Relaxed surfaces of Si2Se (Cmcm)

Miller indices refer to the conventional cell with roughly a = 3.9 Å, b = 19.5 Å, c = 3.6 Å. A slab's termination, or an adsorbate's site, needn't be the most stable one. Unless it was free, the lattice is the bulk crystal's, which may come from another functional.

A (010) slab (4 Se and 8 Si atoms), relaxed in PBEsol:
12
Lattice="3.5983 0 0 0 3.9126 0 0 0 30.596" pbc="T T F"
Se 2.699 0 6.967
Si 0.9 0 8.431
Si 0.9 1.956 9.741
Si 2.699 1.956 11.188
Si 2.699 0 12.499
Se 0.9 0 13.97
Se 2.699 1.956 16.626
Si 0.9 1.956 18.097
Si 0.9 0 19.408
Si 2.699 0 20.855
Si 2.699 1.956 22.165
Se 0.9 1.956 23.629

A (101) slab (36 Se and 72 Si atoms), relaxed in PBEsol:
108
Lattice="10.6313 0 0 0 19.3605 0 0 0 24.4941" pbc="T T F"
Se 4.964 1.505 5.879
Se 2.261 8.197 5.933
Se 0.332 2.728 6.75
Si 3.598 11.331 6.748
Si 6.32 17.737 6.675
Se 8.263 6.972 6.8
Si 3.324 0.565 7.243
Si 6.766 0.703 7.229
Si 4.062 9.002 7.279
Si 0.624 9.131 7.306
Si 1.331 18.449 7.324
Si 9.264 10.606 7.396
Si 9.002 1.702 7.631
Si 6.298 7.997 7.678
Se 7.465 16.111 8.025
Se 4.782 12.943 8.077
Se 1.757 16.321 8.088
Si 9.803 18.896 8.136
Si 7.099 10.159 8.193
Se 9.69 12.732 8.166
Si 1.939 2.067 8.336
Si 4.685 18.428 8.322
Si 9.871 7.622 8.389
Si 1.981 10.618 8.408
Si 5.879 0.756 9.424
Se 8.497 3.041 9.47
Se 5.792 6.655 9.516
Si 3.19 8.918 9.478
Si 8.591 17.4 9.505
Si 0.693 0.557 9.621
Se 3.182 3.626 9.56
Se 0.474 6.05 9.607
Si 5.891 11.649 9.569
Si 3.301 17.166 9.635
Si 8.628 9.137 9.672
Si 0.59 11.878 9.72
Si 4.516 2.14 10.794
Si 1.822 7.527 10.839
Se 7.185 13.14 10.815
Se 9.86 15.892 10.762
Si 7.084 18.672 10.813
Si 9.829 1.894 10.942
Si 4.379 10.374 10.868
Si 1.945 18.522 10.948
Si 7.13 7.798 10.987
Si 9.867 10.514 11.029
Se 1.793 13.347 11.049
Se 4.509 15.7 10.955
Si 3.175 0.697 12.141
Si 8.283 0.708 12.242
Se 0.42 3.404 12.187
Se 5.722 3.6 12.179
Se 3.037 6.075 12.231
Se 8.339 6.271 12.222
Si 0.48 8.966 12.19
Si 0.418 17.275 12.195
Si 5.728 17.27 12.195
Si 5.586 8.979 12.293
Si 3.029 11.766 12.269
Si 8.337 11.76 12.273
Si 1.631 1.89 13.437
Se 6.966 15.7 13.427
Si 9.52 18.532 13.427
Si 9.565 7.769 13.48
Si 6.811 10.501 13.508
Se 4.253 13.324 13.519
Si 6.942 2.16 13.58
Si 4.246 7.523 13.626
Si 1.673 10.35 13.638
Si 4.378 18.675 13.581
Se 9.53 13.13 13.715
Se 1.576 15.908 13.661
Si 8.165 17.181 14.746
Si 0.134 0.563 14.764
Se 8.286 3.649 14.803
Si 8.07 9.092 14.815
Si 5.453 11.845 14.831
Se 2.963 3.048 14.9
Se 5.575 6.026 14.852
Se 0.264 6.61 14.945
Si 2.866 17.412 14.893
Si 5.574 0.782 14.954
Si 2.883 8.895 15.011
Si 0.166 11.61 14.957
Si 9.521 2.089 16.034
Si 6.775 18.452 16.048
Si 6.822 7.573 16.086
Si 4.07 10.573 16.134
Si 9.588 10.101 16.315
Se 9.7 16.342 16.306
Si 1.659 18.915 16.257
Se 7.002 12.675 16.383
Se 1.3 12.886 16.442
Se 3.979 16.133 16.393
Si 2.459 1.723 16.75
Si 10.387 7.927 16.797
Si 8.136 0.589 17.13
Si 7.427 10.541 17.127
Si 10.125 18.474 17.057
Si 4.698 0.724 17.153
Si 1.994 8.922 17.205
Si 5.436 9.066 17.194
Se 0.494 2.754 17.621
Se 8.426 6.895 17.67
Si 5.154 17.762 17.711
Si 2.432 11.243 17.784
Se 6.5 1.538 18.493
Se 3.796 8.112 18.55

A (100) slab (12 Se and 24 Si atoms), relaxed in PBEsol:
36
Lattice="3.5983 0 0 0 19.3605 0 0 0 23.6815" pbc="T T F"
Se 2.119 11.888 5.78
Se 1.494 7.322 5.872
Si 3.292 8.474 6.794
Si 0.323 10.786 6.758
Si 2.708 18.523 6.802
Si 0.909 0.334 7.533
Se 2.707 3.637 8.829
Si 2.706 17.279 8.803
Si 0.907 2.174 8.893
Se 0.907 15.804 8.883
Si 2.722 8.94 9.049
Si 0.885 10.424 9.038
Si 0.906 0.698 10.777
Se 2.752 13.258 10.819
Si 2.709 18.592 10.769
Se 0.862 6.137 10.91
Si 2.661 7.606 10.944
Si 0.952 11.791 10.912
Si 0.862 2.078 12.707
Se 2.66 3.547 12.742
Si 2.751 17.254 12.73
Se 0.952 15.787 12.821
Si 2.706 8.989 12.871
Si 0.911 10.455 12.875
Si 0.923 0.741 14.599
Si 2.684 18.618 14.607
Se 0.908 6.052 14.824
Si 2.707 7.515 14.757
Si 0.907 11.771 14.84
Se 2.707 13.246 14.757
Si 2.708 9.357 16.114
Si 0.91 10.531 16.842
Si 1.493 1.201 16.856
Si 2.122 18.249 16.885
Se 3.292 2.35 17.782
Se 0.32 17.144 17.86

A (112) slab (14 Se and 28 Si atoms), relaxed in PBEsol with the first 16 atoms held:
42
Lattice="8.6128 0 0 -1.7774 9.7147 0 0 0 25.1779" pbc="T T F"
Si 3.382 8.236 10.55
Se -0.924 6.769 10.674
Si 7.689 1.34 11.132
Si 1.605 9.612 11.254
Se 1.605 4.183 11.713
Si 5.911 2.717 11.836
Si -0.172 8.373 12.179
Se 4.134 6.907 12.303
Si 4.134 1.478 12.761
Si 8.44 0.035 12.883
Se 6.663 4.321 13.341
Si 2.357 2.854 13.465
Si 4.886 8.511 13.808
Se 0.579 7.044 13.932
Si 0.579 1.615 14.39
Si 4.886 0.173 14.512
Si 3.87 7.912 6.811
Si 6.179 0.558 7.348
Se 5.884 6.815 7.393
Si -0.212 1.221 7.748
Si -0.209 9.426 7.72
Se 0.087 3.43 8.277
Se 2.506 7.277 8.666
Si 4.829 1.663 8.917
Si 6.871 8.147 8.965
Si 2.592 0.999 9.39
Si 5.011 9.615 9.576
Se 5.323 3.727 9.827
Si 0.977 2.51 10.236
Se 3.23 4.598 14.739
Si 7.374 2.883 15.07
Se 5.752 7.119 15.446
Si 1.302 8.727 15.432
Si 5.605 1.675 16.101
Si 1.188 0.283 16.268
Si 3.685 3.023 16.354
Si 5.886 9.085 16.601
Se -0.077 3.975 16.768
Si 1.601 2.397 17.095
Se 2.486 7.985 17.295
Si 5.793 0.014 17.803
Se 3.045 3.39 18.57

A (111) slab (20 Se and 40 Si atoms), relaxed in PBEsol:
60
Lattice="9.876 0 0 1.5501 10.5177 0 0 0 26.6593" pbc="T T F"
Se 9.587 8.77 6.158
Se 7.608 4.348 6.871
Si 2.847 9.604 7.454
Si 10.05 7.038 7.647
Si 10.429 10.435 7.638
Si 8.153 2.274 7.907
Si 1.274 4.824 8.022
Si 8.236 5.905 8.519
Si 0.448 2.731 8.706
Se 2.893 0.111 8.923
Si 1.66 8.139 8.999
Se 3.31 4.933 9.097
Se 6.485 2.059 9.518
Se 6.701 7.321 9.557
Si 9.894 9.607 9.795
Si 9.386 4.482 9.986
Si 1.559 1.352 10.263
Si 2.468 6.6 10.498
Si 8.173 8.48 10.977
Si 7.638 3.263 11.091
Si 9.776 0.082 11.35
Si 10.642 5.454 11.636
Se 2.97 2.425 11.789
Se 3.981 7.669 11.885
Se 6.757 9.975 12.087
Se 6.125 4.599 12.199
Si 8.467 1.617 12.508
Si 9.123 6.932 12.553
Si 2.407 9.064 12.89
Si 1.621 3.804 13.074
Si 6.72 0.449 13.554
Si 7.484 5.706 13.737
Si 9.749 2.635 14.12
Si 10.643 7.838 14.074
Se 3.766 10.171 14.429
Se 3.133 4.795 14.54
Se 5.91 7.101 14.742
Se 5.371 1.828 14.839
Si 9.125 9.316 14.992
Si 8.441 4.17 15.277
Si 0.703 0.99 15.536
Si 1.718 6.29 15.65
Si 7.423 8.17 16.13
Si 6.782 2.901 16.365
Si 10.381 10.288 16.641
Si 9.873 5.163 16.833
Se 1.856 2.194 17.109
Se 3.19 7.449 17.071
Se 6.581 9.837 17.531
Si 8.231 6.631 17.628
Se 5.448 4.141 17.704
Si 7.893 1.522 17.921
Si 1.655 8.866 18.109
Si 8.617 9.946 18.605
Si 10.064 1.979 18.72
Si 9.338 4.335 18.989
Si 9.717 7.732 18.98
Si 7.044 5.166 19.174
Se 2.283 10.422 19.757
Se 10.18 6 20.469
